Relaxed structures: Fm-3m KI(100) on P21 HfZrO4(001) [ferroelectric hafnia (100)]

1 cell of KI(100) on 1 of HfZrO4(001), with [01-1] along [100]; the film is strained by +2.1% and +1.6% in the plane and −0.1% along its normal. The learned potential PET-MAD placed the film on the substrate, for up to three pairs of terminations. DFT then relaxed up to 6 Å on each side of the interface, with the rest of the substrate held and the rest of the film rigid, and the same atoms of each slab alone.

The interface (8 Hf, 6 I, 6 K, 32 O and 8 Zr atoms), relaxed in r2SCAN+rVV10:
60
Lattice="5.0394 0 0 0 5.0603 0 0 0 53.76" pbc="T T F"
O 5.006 1.251 6.607
O 2.551 3.938 6.781
Zr 3.819 2.526 7.564
Zr 1.22 0.051 7.715
O 2.286 1.614 8.418
O 4.958 3.786 8.688
O 4.916 1.265 9.211
O 2.312 4.186 9.535
Hf 1.201 2.529 10.142
Hf 3.86 0.02 10.46
O 2.828 1.747 11.036
O 0.189 3.791 11.445
O 0.182 1.266 11.762
O 2.894 4.362 12.248
Zr 3.859 2.51 12.779
Zr 1.175 5.04 13.109
O 2.14 1.832 13.639
O 4.842 3.784 14.182
O 4.833 1.252 14.352
O 2.173 4.335 14.878
Hf 1.164 2.516 15.4
Hf 3.871 5.046 15.735
O 2.862 1.805 16.257
O 0.202 3.782 16.783
O 0.193 1.254 16.952
O 2.895 4.362 17.495
Zr 3.86 2.51 18.026
Zr 1.176 5.04 18.356
O 2.141 1.832 18.886
O 4.843 3.784 19.429
O 4.834 1.252 19.599
O 2.174 4.335 20.124
Hf 1.165 2.516 20.646
Hf 3.872 5.046 20.982
O 2.863 1.805 21.504
O 0.188 3.793 21.963
O 0.169 1.243 22.322
O 2.87 4.306 22.742
Zr 3.835 2.54 23.3
Zr 1.21 5.028 23.633
O 2.248 1.689 24.211
O 0.039 3.619 24.498
O 4.929 1.075 25.25
O 2.44 4.14 25.437
Hf 1.236 2.549 25.951
Hf 3.801 5.052 26.51
O 2.471 1.448 27.044
O 0.048 3.607 27.16
K 1.269 2.628 29.524
I 3.794 0.11 29.704
K 3.787 0.052 33.148
I 1.267 2.585 33.106
I 3.779 0.043 36.616
K 1.259 2.574 36.616
K 3.779 0.043 40.118
I 1.259 2.574 40.118
I 3.774 0.044 43.609
K 1.271 2.583 43.625
K 3.782 0.046 47.086
I 1.261 2.575 47.125

The strained slab of Fm-3m KI(100) alone (6 I and 6 K atoms), relaxed in r2SCAN+rVV10:
12
Lattice="5.0394 0 0 0 5.0603 0 0 0 30.72" pbc="T T F"
I 3.772 0.063 6.606
K 1.261 2.581 6.663
K 3.764 0.061 10.097
I 1.248 2.586 10.125
I 3.771 0.032 13.606
K 1.251 2.562 13.606
K 3.771 0.032 17.107
I 1.251 2.562 17.107
I 3.766 0.033 20.599
K 1.263 2.572 20.615
K 3.773 0.035 24.076
I 1.252 2.563 24.114

The interface (8 Hf, 6 I, 6 K, 32 O and 8 Zr atoms), relaxed in r2SCAN+rVV10:
60
Lattice="5.0394 0 0 0 5.0603 0 0 0 53.76" pbc="T T F"
O 0.007 1.216 6.599
O 2.485 3.902 6.789
Hf 1.207 2.496 7.528
Hf 3.809 0.032 7.71
O 2.71 1.572 8.395
O 0.101 3.769 8.636
O 0.096 1.246 9.182
O 2.776 4.206 9.524
Zr 3.832 2.51 10.139
Zr 1.189 0.005 10.43
O 2.172 1.769 11.02
O 4.861 3.786 11.453
O 4.843 1.26 11.758
O 2.172 4.335 12.236
Hf 1.163 2.516 12.758
Hf 3.87 5.046 13.094
O 2.861 1.805 13.616
O 0.201 3.782 14.141
O 0.192 1.254 14.311
O 2.894 4.362 14.854
Zr 3.859 2.51 15.384
Zr 1.175 5.04 15.714
O 2.14 1.832 16.245
O 4.842 3.784 16.788
O 4.833 1.252 16.957
O 2.173 4.335 17.483
Hf 1.164 2.516 18.005
Hf 3.871 5.046 18.34
O 2.862 1.805 18.862
O 0.202 3.782 19.388
O 0.193 1.254 19.558
O 2.895 4.362 20.1
Zr 3.86 2.51 20.631
Zr 1.176 5.04 20.961
O 2.141 1.832 21.492
O 4.856 3.789 21.969
O 4.86 1.24 22.326
O 2.203 4.285 22.716
Hf 1.193 2.551 23.269
Hf 3.84 5.03 23.632
O 2.763 1.681 24.159
O 0.041 3.67 24.521
O 0.075 1.094 25.176
O 2.658 4.172 25.37
Zr 3.775 2.533 25.938
Zr 1.195 4.995 26.411
O 2.481 1.454 26.976
O 4.955 3.599 27.168
K 3.918 2.566 29.573
I 1.403 0.013 29.696
I 3.936 2.513 33.113
K 1.416 5.042 33.16
K 3.943 2.507 36.627
I 1.423 5.037 36.627
I 3.943 2.507 40.128
K 1.423 5.037 40.128
K 3.955 2.517 43.635
I 1.419 5.038 43.619
I 3.945 2.508 47.135
K 1.426 5.04 47.096
